Relaxed structures: Ti3FeTe6

In Ti3FeTe6, every Fe atom was replaced by Cr or Ni. Each began in the structure of Ti3FeTe6, and the atoms and the lattice relaxed within its symmetry.

Ti3FeTe6 (R-3), relaxed in r2SCAN+rVV10 (our DFT code):
{"group": "R-3", "cell": {"a": 6.553, "c": 18.695}, "sites": [["Fe", "3b", 0, 0, 0.5], ["Te", "18f", 0.0001, 0.3345, 0.5761], ["Ti", "3a", 0, 0, 0], ["Ti", "6c", 0, 0, 0.3339]]}

Ti3FeTe6 (R-3), relaxed in HSE06 (our DFT code):
{"group": "R-3", "cell": {"a": 6.524, "c": 18.956}, "sites": [["Fe", "3b", 0, 0, 0.5], ["Te", "18f", 0.0001, 0.6657, 0.5772], ["Ti", "3a", 0, 0, 0], ["Ti", "6c", 0, 0, 0.3336]]}

Ti3FeTe6 (R-3), relaxed in LDA (CP2K):
{"group": "R-3", "cell": {"a": 6.44, "c": 18.422}, "sites": [["Fe", "3b", 0, 0, 0.5], ["Te", "18f", 0.0008, 0.663, 0.4247], ["Ti", "3a", 0, 0, 0], ["Ti", "6c", 0, 0, 0.3344]]}

Ti3CrTe6 (R-3), spin-polarized, relaxed in PBEsol (our DFT code):
{"group": "R-3", "cell": {"a": 6.537, "c": 18.844}, "sites": [["Cr", "3b", 0, 0, 0.5], ["Te", "18f", 0.0019, 0.6579, 0.4228], ["Ti", "3a", 0, 0, 0], ["Ti", "6c", 0, 0, 0.3365]]}

Ti3CrTe6 (R-3), spin-polarized, relaxed in r2SCAN+rVV10 (our DFT code):
{"group": "R-3", "cell": {"a": 6.705, "c": 19.689}, "sites": [["Cr", "3b", 0, 0, 0.5], ["Te", "18f", 0.0002, 0.6618, 0.5814], ["Ti", "3a", 0, 0, 0], ["Ti", "6c", 0, 0, 0.3341]]}

Ti3CrTe6 (R-3), spin-polarized, relaxed in LDA (CP2K) (doubtful):
{"group": "R-3", "cell": {"a": 6.543, "c": 18.124}, "sites": [["Cr", "3b", 0, 0, 0.5], ["Te", "18f", 0.0024, 0.3432, 0.4244], ["Ti", "3a", 0, 0, 0], ["Ti", "6c", 0, 0, 0.3377]]}

Ti3NiTe6 (R-3), relaxed in PBEsol (our DFT code):
{"group": "R-3", "cell": {"a": 6.471, "c": 18.757}, "sites": [["Ni", "3b", 0, 0, 0.5], ["Te", "18f", 0.0012, 0.6598, 0.4238], ["Ti", "3a", 0, 0, 0], ["Ti", "6c", 0, 0, 0.3355]]}

Ti3NiTe6 (R-3), relaxed in r2SCAN+rVV10 (our DFT code):
{"group": "R-3", "cell": {"a": 6.586, "c": 18.962}, "sites": [["Ni", "3b", 0, 0, 0.5], ["Te", "18f", 0.0002, 0.337, 0.422], ["Ti", "3a", 0, 0, 0], ["Ti", "6c", 0, 0, 0.3347]]}

Ti3NiTe6 (R-3), relaxed in HSE06 (our DFT code):
{"group": "R-3", "cell": {"a": 6.56, "c": 19.07}, "sites": [["Ni", "3b", 0, 0, 0.5], ["Te", "18f", 0.0003, 0.6636, 0.4214], ["Ti", "3a", 0, 0, 0], ["Ti", "6c", 0, 0, 0.335]]}

Ti3NiTe6 (R-3), relaxed in LDA (CP2K):
{"group": "R-3", "cell": {"a": 6.469, "c": 18.683}, "sites": [["Ni", "3b", 0, 0, 0.5], ["Te", "18f", 0.001, 0.6605, 0.423], ["Ti", "3a", 0, 0, 0], ["Ti", "6c", 0, 0, 0.3353]]}
